Relaxed structures from a DFT study of the reaction MoO2Cl2* → MoOCl2* + O* on Si-terminated tetragonal MoSi2(112) precovered with 7.3 O per nm²

They can include metastable forms and reference structures, such as a clean host or a free molecule. Learned potentials proposed many of the starting structures, and made any amorphous part.

A slab (Mo24O9Si60), relaxed in rev-vdW-DF2 with the first 48 atoms held:
93
Lattice="12.8556 0 0 -3.222 9.6417 0 0 0 25" pbc="T T F"
Si 3.178 3.18 6
Si 9.606 3.18 6
Si -0.039 6.394 6
Si 6.389 6.394 6
Si 3.172 9.608 6
Si 9.6 9.608 6
Si 5.609 2.397 6.673
Si 12.036 2.397 6.673
Si 2.392 5.611 6.673
Si 8.82 5.611 6.673
Si -0.825 8.825 6.673
Si 5.603 8.825 6.673
Mo 1.581 1.583 7.321
Mo 8.009 1.583 7.321
Mo 4.793 4.797 7.321
Mo 11.22 4.797 7.321
Mo 1.576 8.011 7.321
Mo 8.004 8.011 7.321
Si 3.982 0.769 7.968
Si 10.41 0.769 7.968
Si 0.765 3.983 7.968
Si 7.193 3.983 7.968
Si 3.977 7.197 7.968
Si 10.404 7.197 7.968
Si 3.196 3.199 8.641
Si 9.624 3.199 8.641
Si -0.02 6.413 8.641
Si 6.407 6.413 8.641
Si 3.191 9.627 8.641
Si 9.619 9.627 8.641
Mo 5.597 2.385 9.289
Mo 12.024 2.385 9.289
Mo 2.38 5.599 9.289
Mo 8.808 5.599 9.289
Mo -0.836 8.813 9.289
Mo 5.591 8.813 9.289
Si 1.57 1.571 9.937
Si 7.997 1.571 9.937
Si 4.781 4.785 9.937
Si 11.209 4.785 9.937
Si 1.564 7.999 9.937
Si 7.992 7.999 9.937
Si 4 0.787 10.609
Si 10.428 0.787 10.609
Si 0.784 4.001 10.609
Si 7.212 4.001 10.609
Si 3.995 7.215 10.609
Si 10.423 7.215 10.609
Mo -0.024 6.389 11.209
Mo 6.394 6.419 11.237
Mo 9.615 9.628 11.245
Mo 3.191 3.195 11.278
Mo 9.618 3.187 11.329
Mo 3.183 9.616 11.287
Si 5.601 2.424 11.892
Si 2.382 5.57 11.863
Si 5.595 8.791 11.892
Si 12.012 2.364 11.951
Si 8.774 5.611 11.969
Si -0.818 8.778 12.05
Si 1.635 1.555 12.477
Si -1.561 4.852 12.541
Si 4.843 4.883 12.534
Si 1.608 8.028 12.546
Si 8.06 8.051 12.53
Si 8.015 1.623 12.693
Mo 10.412 7.189 13.088
Mo 4.059 0.795 13.162
Mo 10.396 0.759 13.16
Mo 0.854 3.943 13.203
Mo 7.167 4.032 13.211
Mo 3.954 7.208 13.173
Si 3.162 9.617 13.9
Si 2.948 2.883 14.093
Si 9.821 2.96 14.17
Si 2.128 5.864 14.276
Si 5.456 2.684 14.398
Si 5.476 9.019 14.387
Si -2.933 9.126 14.42
Si -0.548 2.377 14.494
Si 6.711 6.113 14.487
O 12.009 0.7 14.754
O 8.883 4.234 14.761
O 5.523 7.284 14.806
Si -0.316 8.935 14.837
O 0.521 5.647 14.866
Si 9.462 5.888 14.978
Si -0.916 6.607 14.968
O 4.138 3.453 15.181
O 11.075 3.124 15.309
O 1.472 0.002 15.456
O 7.97 6.478 15.521
O 10.784 5.96 16.046
